Relaxed structures from a DFT study of these cases:
- bis(ethylcyclopentadienyl)ruthenium adsorbed on a full inhibitor layer of ethanol (bound by EtOH → C2H5O* + ½ H2; 5.4 per nm²) on bare Co(0001)
- the reaction Ru(EtCp)2 → C14H17Ru* + H* (by C-H scission; Ru(EtCp)2 = bis(ethylcyclopentadienyl)ruthenium) at a full inhibitor layer of ethanol (bound by EtOH → C2H5O* + ½ H2; 5.4 per nm²) on bare Co(0001)
- the reaction [C2H5O]* + Ru(EtCp)2 → EtCp* + [C2H5O]Ru(EtCp) (Ru(EtCp)2 = bis(ethylcyclopentadienyl)ruthenium) at a full inhibitor layer of ethanol (bound by EtOH → C2H5O* + ½ H2; 5.4 per nm²) on bare Co(0001)
- bis(ethylcyclopentadienyl)ruthenium adsorbed on a full inhibitor layer of ethanol (bound by EtOH → C2H5O* + ½ H2; 5.4 per nm²), less one molecule per cell, on bare Co(0001)
- the reaction Ru(EtCp)2 → C14H17Ru* + H* (by C-H scission; Ru(EtCp)2 = bis(ethylcyclopentadienyl)ruthenium) at a full inhibitor layer of ethanol (bound by EtOH → C2H5O* + ½ H2; 5.4 per nm²), less one molecule per cell, on bare Co(0001)
- the reaction [C2H5O]* + Ru(EtCp)2 → EtCp* + [C2H5O]Ru(EtCp) (Ru(EtCp)2 = bis(ethylcyclopentadienyl)ruthenium) at a full inhibitor layer of ethanol (bound by EtOH → C2H5O* + ½ H2; 5.4 per nm²), less one molecule per cell, on bare Co(0001)

They can include metastable forms and reference structures, such as a clean host or a free molecule. Learned potentials proposed many of the starting structures, and made any amorphous part.

A slab (C14Co112H35O7, net moment 202.4 μB), relaxed in r2SCAN+rVV10 with the first 56 atoms held:
168
Lattice="13.0347 0 0 -6.5174 11.2884 0 0 0 25" pbc="T T F"
Co 3.724 0.537 6
Co 10.242 0.537 6
Co -0.466 1.344 6
Co 6.052 1.344 6
Co 1.862 2.15 6
Co 8.38 2.15 6
Co 4.19 2.957 6
Co 10.707 2.957 6
Co 0 3.763 6
Co 6.517 3.763 6
Co 2.328 4.569 6
Co 8.845 4.569 6
Co -1.862 5.375 6
Co 4.655 5.375 6
Co 0.465 6.182 6
Co 6.983 6.182 6
Co -3.724 6.988 6
Co 2.793 6.988 6
Co -1.397 7.794 6
Co 5.121 7.794 6
Co 0.931 8.601 6
Co 7.448 8.601 6
Co -3.259 9.407 6
Co 3.259 9.407 6
Co -0.931 10.213 6
Co 5.586 10.213 6
Co -5.121 11.02 6
Co 1.397 11.02 6
Co 5.121 0.269 8.001
Co 11.638 0.269 8.001
Co 0.931 1.075 8.001
Co 7.448 1.075 8.001
Co 3.259 1.881 8.001
Co 9.776 1.881 8.001
Co -0.931 2.688 8.001
Co 5.586 2.688 8.001
Co 1.397 3.494 8.001
Co 7.914 3.494 8.001
Co 3.724 4.3 8.001
Co 10.242 4.3 8.001
Co -0.465 5.107 8.001
Co 6.052 5.107 8.001
Co 1.862 5.913 8.001
Co 8.38 5.913 8.001
Co -2.328 6.719 8.001
Co 4.19 6.719 8.001
Co 0 7.526 8.001
Co 6.517 7.526 8.001
Co -4.19 8.332 8.001
Co 2.328 8.332 8.001
Co -1.862 9.138 8.001
Co 4.655 9.138 8.001
Co 0.466 9.945 8.001
Co 6.983 9.945 8.001
Co -3.724 10.751 8.001
Co 2.793 10.751 8.001
Co 3.716 0.558 10.039
Co 6.064 1.358 10.011
Co 6.534 3.79 10.037
Co 0.453 6.21 10.034
Co -3.706 6.99 10.041
Co 2.816 6.994 10.042
Co -3.233 9.433 10.039
Co 1.412 11.023 10.044
Co 10.258 0.554 10.065
Co -0.449 1.34 10.051
Co 1.866 2.156 10.111
Co 8.404 2.152 10.051
Co 4.201 2.969 10.08
Co 10.72 2.965 10.063
Co 0.028 3.783 10.052
Co 2.347 4.564 10.073
Co 8.868 4.582 10.056
Co -1.848 5.378 10.062
Co 4.67 5.387 10.053
Co 6.991 6.189 10.061
Co -1.389 7.807 10.099
Co 5.14 7.794 10.111
Co 0.951 8.612 10.08
Co 7.456 8.605 10.053
Co 3.283 9.433 10.077
Co -0.915 10.223 10.074
Co 5.592 10.22 10.064
Co -5.107 11.024 10.062
Co 5.107 0.326 11.931
Co 7.411 1.083 11.944
Co -0.883 2.696 11.932
Co 5.643 2.702 11.942
Co 7.931 3.475 11.939
Co 1.812 5.924 11.908
Co -4.129 8.349 11.917
Co 11.642 0.258 12.013
Co 0.887 1.103 12.037
Co 3.304 1.911 12.043
Co 10.219 4.264 12.037
Co -0.418 5.111 12.037
Co 8.396 5.909 11.982
Co -2.361 6.758 12.02
Co 2.383 8.334 11.998
Co 6.963 9.909 12.014
Co -3.664 10.761 12.039
Co 2.719 10.75 12.023
Co 9.766 1.937 12.054
Co 1.396 3.509 12.118
Co 3.74 4.323 12.08
Co 6.02 5.066 12.051
Co 4.147 6.686 12.051
Co 0.044 7.566 12.056
Co 6.57 7.574 12.055
Co 4.691 9.114 12.06
Co -1.856 9.159 12.073
Co 0.475 9.976 12.069
O 10.239 0.524 13.383
O -1.862 5.4 13.379
O 7.034 6.137 13.397
O -5.12 11.008 13.383
O 2.836 3.199 13.466
O 3.705 8.08 13.456
O -0.474 8.914 13.467
C 7.389 5.861 14.749
H 1.693 6.835 14.727
C 10.317 0.505 14.803
H 7.981 4.936 14.756
C -1.823 5.437 14.8
C 3.388 8.152 14.839
H -2.174 10.491 14.848
C -5.217 10.923 14.799
C 2.958 3.077 14.882
H 7.084 8.904 14.859
H -4.188 9.036 14.919
C -0.572 9.057 14.88
H -0.564 11.215 14.858
H -1.199 3.398 14.962
H 2.787 9.055 15.005
H 0.34 0.074 15.098
H 10.997 1.304 15.115
H 8.51 1.637 15.099
H 3.396 2.096 15.102
H 10.088 3.628 15.086
H -0.864 5.879 15.1
H 3.224 6.025 15.081
H -2.626 6.098 15.148
H 8.026 6.677 15.106
H 4.245 10.837 15.103
H 1.761 11.177 15.084
H 2.103 0.241 15.235
H 0.914 2.492 15.169
H 3.663 3.838 15.231
H 5.539 4.897 15.216
H 1.2 4.229 15.324
C 2.633 6.921 15.284
H -1.196 8.239 15.259
H 0.434 8.941 15.303
C -5.121 9.489 15.269
C -1.165 10.395 15.261
C 8.948 0.687 15.416
C -1.978 4.046 15.368
H 4.324 8.268 15.401
C 1.612 3.242 15.546
C 6.16 5.705 15.61
H 5.572 6.623 15.614
H -1.214 10.493 16.349
H 2.41 6.967 16.353
H -5.153 9.44 16.361
H 9.01 0.669 16.507
H -1.896 4.059 16.459
H 1.7 3.13 16.63
H 6.443 5.464 16.638

A slab (C28Co112H53O7Ru, net moment 202.6 μB), relaxed in r2SCAN+rVV10 with the first 56 atoms held:
201
Lattice="13.0347 0 0 -6.5174 11.2884 0 0 0 30" pbc="T T F"
Co 3.724 0.537 6
Co 10.242 0.537 6
Co -0.466 1.344 6
Co 6.052 1.344 6
Co 1.862 2.15 6
Co 8.38 2.15 6
Co 4.19 2.957 6
Co 10.707 2.957 6
Co 0 3.763 6
Co 6.517 3.763 6
Co 2.328 4.569 6
Co 8.845 4.569 6
Co -1.862 5.375 6
Co 4.655 5.375 6
Co 0.465 6.182 6
Co 6.983 6.182 6
Co -3.724 6.988 6
Co 2.793 6.988 6
Co -1.397 7.794 6
Co 5.121 7.794 6
Co 0.931 8.601 6
Co 7.448 8.601 6
Co -3.259 9.407 6
Co 3.259 9.407 6
Co -0.931 10.213 6
Co 5.586 10.213 6
Co -5.121 11.02 6
Co 1.397 11.02 6
Co 5.121 0.269 8.001
Co 11.638 0.269 8.001
Co 0.931 1.075 8.001
Co 7.448 1.075 8.001
Co 3.259 1.881 8.001
Co 9.776 1.881 8.001
Co -0.931 2.688 8.001
Co 5.586 2.688 8.001
Co 1.397 3.494 8.001
Co 7.914 3.494 8.001
Co 3.724 4.3 8.001
Co 10.242 4.3 8.001
Co -0.465 5.107 8.001
Co 6.052 5.107 8.001
Co 1.862 5.913 8.001
Co 8.38 5.913 8.001
Co -2.328 6.719 8.001
Co 4.19 6.719 8.001
Co 0 7.526 8.001
Co 6.517 7.526 8.001
Co -4.19 8.332 8.001
Co 2.328 8.332 8.001
Co -1.862 9.138 8.001
Co 4.655 9.138 8.001
Co 0.466 9.945 8.001
Co 6.983 9.945 8.001
Co -3.724 10.751 8.001
Co 2.793 10.751 8.001
Co 3.712 0.56 10.04
Co -0.446 1.345 10.029
Co 0.027 3.791 10.036
Co 4.663 5.39 10.043
Co 0.444 6.206 10.029
Co 6.991 6.182 10.04
Co -3.71 6.983 10.038
Co 2.812 6.994 10.041
Co 7.458 8.606 10.044
Co -3.237 9.432 10.036
Co 10.246 0.553 10.054
Co 6.072 1.367 10.057
Co 1.873 2.157 10.102
Co 8.402 2.153 10.094
Co 4.216 2.956 10.107
Co 10.716 2.961 10.053
Co 6.526 3.768 10.104
Co 2.346 4.564 10.057
Co 8.848 4.562 10.059
Co -1.855 5.379 10.063
Co -1.398 7.803 10.092
Co 5.129 7.791 10.103
Co 0.943 8.609 10.062
Co 3.275 9.439 10.07
Co -0.915 10.22 10.062
Co 5.595 10.21 10.057
Co -5.11 11.019 10.059
Co 1.402 11.041 10.072
Co 5.079 0.266 11.923
Co -0.868 2.702 11.909
Co 1.801 5.932 11.896
Co -4.131 8.35 11.91
Co 11.642 0.261 11.953
Co 0.897 1.103 12.004
Co 7.434 1.086 12.033
Co 7.936 3.462 12.036
Co 3.722 4.329 12.038
Co 10.224 4.265 12.006
Co -0.428 5.117 12.043
Co 5.97 5.118 12.021
Co 8.398 5.899 11.968
Co -2.371 6.748 12.026
Co 0.033 7.563 12.042
Co 6.566 7.584 12.01
Co 2.371 8.334 11.972
Co 4.685 9.111 12.05
Co 6.96 9.91 12.035
Co 0.484 9.959 12.036
Co -3.693 10.758 12.035
Co 2.762 10.752 12.034
Co 3.273 1.925 12.084
Co 9.848 1.927 12.062
Co 5.665 2.7 12.131
Co 1.393 3.509 12.084
Co 4.13 6.715 12.065
Co -1.855 9.157 12.059
H 4.672 1.52 12.962
O -1.883 5.371 13.386
O 7.049 6.192 13.354
O -5.127 11.069 13.403
O 10.283 0.506 13.476
O 2.763 3.33 13.488
O 3.651 8.145 13.479
O -0.467 8.881 13.451
C 6.99 2.683 13.813
H 7.585 0.546 13.997
H 7.665 3.543 14.035
H 6.005 3.03 14.189
H 5.052 10.542 14.465
C 11.139 0.256 14.596
H 11.972 0.969 14.558
C 7.47 1.471 14.631
C 7.303 6.429 14.73
H 1.728 6.806 14.671
H 2.44 9.233 14.725
C 1.627 0.036 14.786
H -1.125 3.271 14.754
C -1.951 5.248 14.8
H 8.212 7.041 14.808
H -2.522 7.94 14.848
H 5.975 8.084 14.834
C 3.154 8.4 14.791
H 2.684 0.297 14.902
H 10.152 3.313 14.862
C 2.868 3.6 14.884
H 1.005 4.665 14.895
C -0.568 8.829 14.876
H 4.558 1.227 14.998
H 8.487 1.661 14.968
H 3.552 4.447 15.01
H -2.52 9.699 14.989
H 1.041 0.913 15.083
H -2.862 5.751 15.146
C -1.966 3.795 15.212
H 7.508 5.467 15.212
H -1.09 5.772 15.233
H 5.223 6.539 15.209
H -0.036 7.939 15.22
C 6.126 7.134 15.349
C -2.012 8.789 15.309
H -4.759 9.235 15.262
H -0.066 9.711 15.288
H 3.328 2.742 15.382
C 2.484 7.177 15.37
H 3.985 8.72 15.43
H 0.892 3.007 15.492
C 1.516 3.901 15.486
H 3.205 6.378 15.542
C -5.244 10.134 15.645
H 6.715 9.965 15.657
C 5.201 0.921 15.807
C 6.627 1.027 15.786
C 10.445 0.338 15.936
H 3.06 10.968 15.961
H 10.125 1.353 16.174
H 5.779 4.76 16.241
H -1.899 3.698 16.299
H 2.003 7.417 16.321
H 6.274 7.314 16.417
H -2.086 8.708 16.397
H 8.5 4.056 16.475
H 1.617 4.26 16.514
H 11.143 0.016 16.715
H -4.91 10.297 16.674
C 4.799 0.3 17.027
C 7.099 0.454 17.017
C 5.8 4.306 17.217
H 3.784 0.083 17.324
H 8.129 0.389 17.329
Ru 5.847 2.156 17.493
H 8.309 6.366 17.465
C 8.399 4.194 17.556
H 3.624 4.056 17.688
H -3.093 5.724 17.666
C 5.975 0.004 17.778
H 9.031 3.429 18.02
C 4.654 3.922 17.978
C 6.978 3.951 17.953
C 8.896 5.585 17.952
H -0.506 10.823 18.749
H 8.817 5.735 19.031
C 5.113 3.325 19.19
C 6.54 3.348 19.177
H 4.491 2.925 19.976
H 7.19 2.965 19.951

A slab (C28Co112H53O7Ru, net moment 202.9 μB), relaxed in r2SCAN+rVV10 with the first 56 atoms held:
201
Lattice="13.0347 0 0 -6.5174 11.2884 0 0 0 30" pbc="T T F"
Co 3.724 0.537 6
Co 10.242 0.537 6
Co -0.466 1.344 6
Co 6.052 1.344 6
Co 1.862 2.15 6
Co 8.38 2.15 6
Co 4.19 2.957 6
Co 10.707 2.957 6
Co 0 3.763 6
Co 6.517 3.763 6
Co 2.328 4.569 6
Co 8.845 4.569 6
Co -1.862 5.375 6
Co 4.655 5.375 6
Co 0.465 6.182 6
Co 6.983 6.182 6
Co -3.724 6.988 6
Co 2.793 6.988 6
Co -1.397 7.794 6
Co 5.121 7.794 6
Co 0.931 8.601 6
Co 7.448 8.601 6
Co -3.259 9.407 6
Co 3.259 9.407 6
Co -0.931 10.213 6
Co 5.586 10.213 6
Co -5.121 11.02 6
Co 1.397 11.02 6
Co 5.121 0.269 8.001
Co 11.638 0.269 8.001
Co 0.931 1.075 8.001
Co 7.448 1.075 8.001
Co 3.259 1.881 8.001
Co 9.776 1.881 8.001
Co -0.931 2.688 8.001
Co 5.586 2.688 8.001
Co 1.397 3.494 8.001
Co 7.914 3.494 8.001
Co 3.724 4.3 8.001
Co 10.242 4.3 8.001
Co -0.465 5.107 8.001
Co 6.052 5.107 8.001
Co 1.862 5.913 8.001
Co 8.38 5.913 8.001
Co -2.328 6.719 8.001
Co 4.19 6.719 8.001
Co 0 7.526 8.001
Co 6.517 7.526 8.001
Co -4.19 8.332 8.001
Co 2.328 8.332 8.001
Co -1.862 9.138 8.001
Co 4.655 9.138 8.001
Co 0.466 9.945 8.001
Co 6.983 9.945 8.001
Co -3.724 10.751 8.001
Co 2.793 10.751 8.001
Co 3.708 0.559 10.038
Co 10.246 0.558 10.047
Co -0.442 1.341 10.027
Co 0.028 3.787 10.037
Co 4.66 5.387 10.041
Co 0.445 6.205 10.03
Co 6.991 6.186 10.041
Co -3.709 6.981 10.036
Co 2.811 6.994 10.04
Co 7.457 8.606 10.041
Co -3.239 9.434 10.04
Co 6.078 1.352 10.054
Co 8.394 2.145 10.105
Co 1.875 2.154 10.115
Co 4.211 2.951 10.095
Co 10.716 2.958 10.053
Co 6.53 3.781 10.068
Co 2.344 4.561 10.061
Co 8.851 4.56 10.059
Co -1.853 5.375 10.063
Co -1.398 7.803 10.093
Co 5.128 7.788 10.102
Co 0.942 8.609 10.06
Co 3.273 9.442 10.068
Co -0.919 10.22 10.062
Co 5.594 10.207 10.055
Co -5.106 11.015 10.076
Co 1.4 11.04 10.087
Co 5.091 0.288 11.929
Co 11.634 0.254 11.946
Co -0.869 2.699 11.909
Co 1.806 5.925 11.897
Co -4.132 8.353 11.906
Co 0.88 1.098 12.017
Co 5.644 2.719 12.007
Co 7.937 3.466 12.019
Co 3.731 4.314 12.042
Co 10.223 4.26 12.01
Co -0.423 5.109 12.042
Co 5.978 5.122 12.013
Co 8.397 5.896 11.967
Co -2.372 6.743 12.024
Co 0.04 7.554 12.043
Co 6.565 7.581 12.011
Co 2.369 8.33 11.971
Co 4.682 9.107 12.045
Co 6.96 9.903 12.036
Co 0.47 9.955 12.032
Co 2.75 10.747 12.03
Co 7.401 1.107 12.119
Co 3.296 1.914 12.102
Co 9.843 1.919 12.061
Co 1.402 3.504 12.097
Co 4.128 6.709 12.067
Co -1.852 9.134 12.059
Co -3.692 10.757 12.089
H 3.839 0.542 13.069
O -1.88 5.368 13.386
O 7.047 6.185 13.352
O -5.202 11.063 13.43
O 10.268 0.5 13.473
O 2.798 3.304 13.492
O 3.652 8.141 13.476
O -0.467 8.865 13.454
C 6.955 2.518 13.75
H 7.618 0.417 14.021
H 5.911 2.779 14.035
H 7.537 3.428 14.02
H 11.951 0.986 14.548
H 5.059 10.553 14.455
C 11.131 0.259 14.589
C 7.462 1.358 14.625
H -1.133 3.257 14.746
C 7.298 6.391 14.733
H 1.698 6.822 14.652
H 2.45 9.224 14.735
C 1.54 0.012 14.815
H 10.143 3.304 14.839
C -1.952 5.235 14.799
H 8.203 7.006 14.826
H -2.552 7.919 14.808
C 3.155 8.383 14.79
H 2.589 0.301 14.941
C 2.877 3.537 14.897
H 1.055 4.673 14.902
H 5.953 8.027 14.852
C -0.588 8.785 14.877
H 4.551 1.169 14.976
H 8.467 1.599 14.965
H -2.534 9.675 14.984
H 0.928 0.866 15.127
H 3.587 4.356 15.06
H -2.86 5.742 15.146
C -1.976 3.78 15.201
H 7.508 5.419 15.193
H -1.088 5.75 15.238
H 5.218 6.473 15.223
H -0.073 7.88 15.21
C 2.473 7.159 15.349
C -2.038 8.754 15.292
H -4.784 9.209 15.264
H -0.079 9.65 15.314
H 3.294 2.651 15.383
H 0.866 2.994 15.413
C 6.115 7.076 15.362
H 3.989 8.687 15.434
C 1.52 3.864 15.471
H 3.181 6.342 15.485
H 6.667 9.886 15.663
C -5.298 10.088 15.657
C 5.183 0.854 15.792
C 6.61 0.933 15.778
C 10.445 0.33 15.934
H 3.074 10.942 15.968
H 10.108 1.338 16.176
H 5.799 4.677 16.215
H -1.918 3.675 16.288
H 2.011 7.383 16.315
H 6.266 7.254 16.43
H -2.125 8.652 16.377
H 8.517 3.982 16.467
H 1.601 4.168 16.518
H 11.156 0.02 16.706
H -4.973 10.248 16.69
C 4.762 0.246 17.013
C 7.069 0.357 17.014
C 5.812 4.226 17.193
H 3.742 0.048 17.306
H 8.097 0.27 17.328
Ru 5.843 2.079 17.476
C 8.408 4.114 17.547
H 8.314 6.285 17.458
H 3.632 3.992 17.657
H -3.088 5.649 17.683
C -0.586 11.217 17.769
C 6.986 3.866 17.934
H 9.039 3.35 18.013
C 4.661 3.851 17.951
C 8.897 5.506 17.953
H -0.563 10.749 18.741
H 8.8 5.652 19.03
C 5.112 3.253 19.167
C 6.54 3.267 19.158
H 7.185 2.884 19.936
H 4.485 2.86 19.951

A slab (C14Co112H35O7, net moment 202.5 μB), relaxed in r2SCAN+rVV10 with the first 56 atoms held:
168
Lattice="13.0347 0 0 -6.5174 11.2884 0 0 0 25" pbc="T T F"
Co 3.724 0.537 6
Co 10.242 0.537 6
Co -0.466 1.344 6
Co 6.052 1.344 6
Co 1.862 2.15 6
Co 8.38 2.15 6
Co 4.19 2.957 6
Co 10.707 2.957 6
Co 0 3.763 6
Co 6.517 3.763 6
Co 2.328 4.569 6
Co 8.845 4.569 6
Co -1.862 5.375 6
Co 4.655 5.375 6
Co 0.465 6.182 6
Co 6.983 6.182 6
Co -3.724 6.988 6
Co 2.793 6.988 6
Co -1.397 7.794 6
Co 5.121 7.794 6
Co 0.931 8.601 6
Co 7.448 8.601 6
Co -3.259 9.407 6
Co 3.259 9.407 6
Co -0.931 10.213 6
Co 5.586 10.213 6
Co -5.121 11.02 6
Co 1.397 11.02 6
Co 5.121 0.269 8.001
Co 11.638 0.269 8.001
Co 0.931 1.075 8.001
Co 7.448 1.075 8.001
Co 3.259 1.881 8.001
Co 9.776 1.881 8.001
Co -0.931 2.688 8.001
Co 5.586 2.688 8.001
Co 1.397 3.494 8.001
Co 7.914 3.494 8.001
Co 3.724 4.3 8.001
Co 10.242 4.3 8.001
Co -0.465 5.107 8.001
Co 6.052 5.107 8.001
Co 1.862 5.913 8.001
Co 8.38 5.913 8.001
Co -2.328 6.719 8.001
Co 4.19 6.719 8.001
Co 0 7.526 8.001
Co 6.517 7.526 8.001
Co -4.19 8.332 8.001
Co 2.328 8.332 8.001
Co -1.862 9.138 8.001
Co 4.655 9.138 8.001
Co 0.466 9.945 8.001
Co 6.983 9.945 8.001
Co -3.724 10.751 8.001
Co 2.793 10.751 8.001
Co 3.716 0.559 10.041
Co -0.449 1.341 10.049
Co 6.062 1.358 10.011
Co 6.533 3.791 10.039
Co 0.455 6.208 10.032
Co -3.705 6.991 10.039
Co 2.817 6.992 10.042
Co -3.23 9.435 10.044
Co 1.412 11.022 10.045
Co 10.258 0.554 10.064
Co 1.869 2.156 10.108
Co 8.402 2.153 10.051
Co 4.201 2.967 10.082
Co 10.72 2.965 10.062
Co 0.028 3.782 10.051
Co 2.346 4.563 10.073
Co 8.868 4.581 10.056
Co -1.848 5.379 10.062
Co 4.671 5.387 10.053
Co 6.99 6.189 10.06
Co -1.389 7.809 10.1
Co 5.138 7.794 10.11
Co 0.951 8.613 10.078
Co 7.459 8.606 10.05
Co 3.286 9.433 10.074
Co -0.914 10.221 10.077
Co 5.592 10.219 10.064
Co -5.105 11.023 10.062
Co 5.109 0.324 11.932
Co 7.409 1.079 11.946
Co -0.883 2.696 11.931
Co 5.644 2.701 11.944
Co 7.93 3.477 11.939
Co 1.817 5.922 11.908
Co -4.128 8.351 11.916
Co 11.64 0.262 12.013
Co 0.885 1.107 12.027
Co 3.307 1.909 12.047
Co 9.763 1.939 12.047
Co 10.22 4.267 12.038
Co -0.415 5.114 12.038
Co 8.397 5.91 11.98
Co -2.362 6.759 12.017
Co 2.384 8.335 11.99
Co 6.961 9.914 12.012
Co 2.716 10.755 12.023
Co 1.396 3.508 12.121
Co 3.74 4.324 12.08
Co 6.018 5.067 12.051
Co 4.147 6.691 12.055
Co 0.048 7.559 12.05
Co 6.57 7.577 12.051
Co 4.691 9.117 12.061
Co -1.852 9.165 12.09
Co 0.473 9.972 12.076
Co -3.662 10.762 12.053
O 10.24 0.53 13.382
O -1.859 5.407 13.378
O 7.036 6.149 13.391
O -5.138 11.019 13.383
O 2.842 3.197 13.466
O 3.699 8.087 13.462
O -0.446 8.878 13.474
H 1.743 6.719 14.659
C 10.302 0.543 14.803
H 7.947 4.976 14.799
C -1.823 5.45 14.799
C 7.393 5.923 14.75
C 3.321 8.166 14.831
H 6.67 9.113 14.841
C -5.328 10.994 14.793
C 2.989 3.085 14.881
C -0.431 9.025 14.893
H 0.294 0.297 15.022
H -1.136 3.432 14.975
H -4.612 8.984 15.027
H 2.654 9.029 14.953
H -2.281 10.11 14.997
H 8.214 0.112 15.061
H 11.04 1.295 15.102
H 8.594 1.83 15.056
H 3.4 2.093 15.102
H 10.145 3.613 15.097
H -0.884 5.932 15.1
H 3.3 6.04 15.139
H -2.653 6.079 15.144
H 8.066 6.73 15.063
H 0.193 9.891 15.139
H 4.149 10.852 15.135
H 0.941 2.556 15.23
H 3.727 3.826 15.205
H -2.454 8.359 15.161
H 2.051 0.195 15.263
H 1.268 4.289 15.331
H 5.513 5.059 15.293
C 2.634 6.894 15.272
H 0.039 8.135 15.324
C -5.487 9.579 15.298
C 8.946 0.852 15.394
C -1.933 4.06 15.377
H 4.222 8.353 15.429
C -1.83 9.213 15.43
C 1.664 3.3 15.57
C 6.168 5.865 15.629
H 5.617 6.805 15.578
H 2.338 6.956 16.322
H 7.436 9.569 16.386
H 8.991 0.844 16.486
H -1.854 4.083 16.467
H -1.813 9.312 16.519
H 1.775 3.214 16.655
H 6.452 5.68 16.668
